Relaxed crystal structures

Li2MgMn3O8 (R-3m), relaxed in r2SCAN+U:
{"group": "R-3m", "cell": {"a": 5.729, "c": 14.511}, "sites": [["Li", "6c", 0, 0, 0.3846], ["Mg", "3a", 0, 0, 0], ["Mn", "9d", 0.5, 0, 0.5], ["O", "6c", 0, 0, 0.2366], ["O", "18h", 0.1521, 0.8479, 0.095]]}

BeMn3O4 (P-43m), relaxed in r2SCAN:
{"group": "P-43m", "cell": {"a": 4.437}, "sites": [["Be", "1a", 0, 0, 0], ["Mn", "3c", 0, 0.5, 0.5], ["O", "4e", 0.2167, 0.2167, 0.2167]]}

MnFe2O4 (I-42d), relaxed in r2SCAN+U:
{"group": "I-42d", "cell": {"a": 7.108, "c": 7.137}, "sites": [["Mn", "4b", 0, 0, 0.5], ["Fe", "8d", 0.1127, 0.25, 0.125], ["O", "16e", 0.2632, 0.4649, 0.1563]]}
